Relaxed structures: Pnma SnS(100) on P21/m In6S7(001)

2 cells of SnS(100) on 1 of In6S7(001), with [010] along [010]; the film is strained by +3.1% and −1.9% in the plane and −0.3% along its normal. The learned potential PET-MAD placed the film on the substrate, for up to three pairs of terminations. DFT then relaxed up to 6 Å on each side of the interface, with the rest of the substrate held and the rest of the film rigid, and the same atoms of each slab alone.

The interface (24 In, 44 S and 16 Sn atoms), relaxed in r2SCAN+rVV10:
84
Lattice="3.8858 0 0 0 9.1297 0 0 0 69.12" pbc="T T F"
S 2.909 2.043 6.734
In 0.966 0.602 7.763
S 2.907 8.005 7.96
In 2.911 3.387 8.866
In 2.91 6.072 9.576
S 0.969 2.06 9.883
S 0.967 6.822 11.051
In 2.925 0.191 11.423
S 2.914 3.964 12.43
In 0.971 5.416 13.269
S 0.971 1.024 13.5
In 2.914 2.481 14.495
S 2.914 7.007 14.479
S 0.971 4.149 15.574
In 0.971 8.675 15.557
S 2.914 1.002 16.553
In 2.914 5.74 16.783
S 0.971 7.192 17.623
In 0.971 1.531 18.819
S 2.914 4.174 18.852
In 0.971 5.013 20.267
S 2.914 8.974 20.49
In 0.971 7.532 21.397
S 0.971 2.985 21.919
In 2.914 1.302 22.662
S 2.914 5.826 23.35
S 0.971 8.881 23.544
In 0.971 4.276 24.232
S 2.914 2.593 24.976
In 2.914 7.176 25.498
S 0.971 5.734 26.405
In 2.914 0.565 26.628
S 0.971 1.404 28.043
In 2.914 4.047 28.076
S 2.914 7.516 29.272
In 0.971 8.967 30.111
S 0.971 4.576 30.342
S 2.914 1.429 31.321
In 2.914 6.032 31.337
In 0.971 3.097 32.399
S 0.971 7.7 32.416
S 2.914 4.553 33.395
In 2.914 0.162 33.625
S 0.971 1.614 34.465
In 0.974 5.466 35.457
S 2.912 7.921 35.84
S 2.91 3.644 36.976
In 0.969 8.705 37.306
In 0.967 2.285 37.956
S 0.968 6.809 38.96
In 2.91 5.084 39.141
S 0.966 3.617 40.094
Sn 0.959 1.756 42.778
Sn 0.958 6.309 42.802
S 2.901 8.045 43.123
S 2.902 3.488 43.173
S 0.959 5.77 45.346
S 0.959 1.21 45.354
Sn 2.902 4.021 45.724
Sn 2.902 8.599 45.702
Sn 0.961 2.799 48.345
Sn 0.961 7.364 48.345
S 2.901 1.069 48.698
S 2.901 5.634 48.698
S 0.957 3.356 50.938
S 0.957 7.921 50.938
Sn 2.901 0.522 51.291
Sn 2.901 5.087 51.291
Sn 0.956 1.727 53.913
Sn 0.956 6.292 53.913
S 2.902 3.454 54.269
S 2.902 8.019 54.269
S 0.959 1.167 56.5
S 0.959 5.732 56.5
Sn 2.902 4.003 56.859
Sn 2.902 8.568 56.859
Sn 0.955 2.819 59.512
Sn 0.955 7.384 59.512
S 2.896 1.078 59.867
S 2.896 5.643 59.867
S 0.956 3.371 62.062
S 0.956 7.936 62.062
Sn 2.898 0.551 62.428
Sn 2.898 5.116 62.428

The strained slab of Pnma SnS(100) alone (16 S and 16 Sn atoms), relaxed in r2SCAN+rVV10:
32
Lattice="3.8858 0 0 0 9.1297 0 0 0 33.6" pbc="T T F"
Sn 0.959 1.765 6.983
Sn 0.959 6.329 6.984
S 2.902 3.506 7.346
S 2.902 8.07 7.346
S 0.958 1.235 9.531
S 0.958 5.799 9.533
Sn 2.901 4.051 9.901
Sn 2.901 8.616 9.9
Sn 0.961 2.86 12.545
Sn 0.961 7.425 12.545
S 2.9 1.13 12.898
S 2.9 5.695 12.898
S 0.957 3.417 15.137
S 0.957 7.981 15.137
Sn 2.9 0.583 15.49
Sn 2.9 5.148 15.49
Sn 0.955 1.788 18.113
Sn 0.955 6.352 18.113
S 2.901 3.515 18.469
S 2.901 8.08 18.469
S 0.959 1.228 20.7
S 0.959 5.793 20.7
Sn 2.901 4.064 21.058
Sn 2.901 8.629 21.058
Sn 0.954 2.88 23.711
Sn 0.954 7.445 23.711
S 2.895 1.139 24.066
S 2.895 5.704 24.066
S 0.956 3.432 26.261
S 0.956 7.997 26.261
Sn 2.898 0.612 26.627
Sn 2.898 5.177 26.627
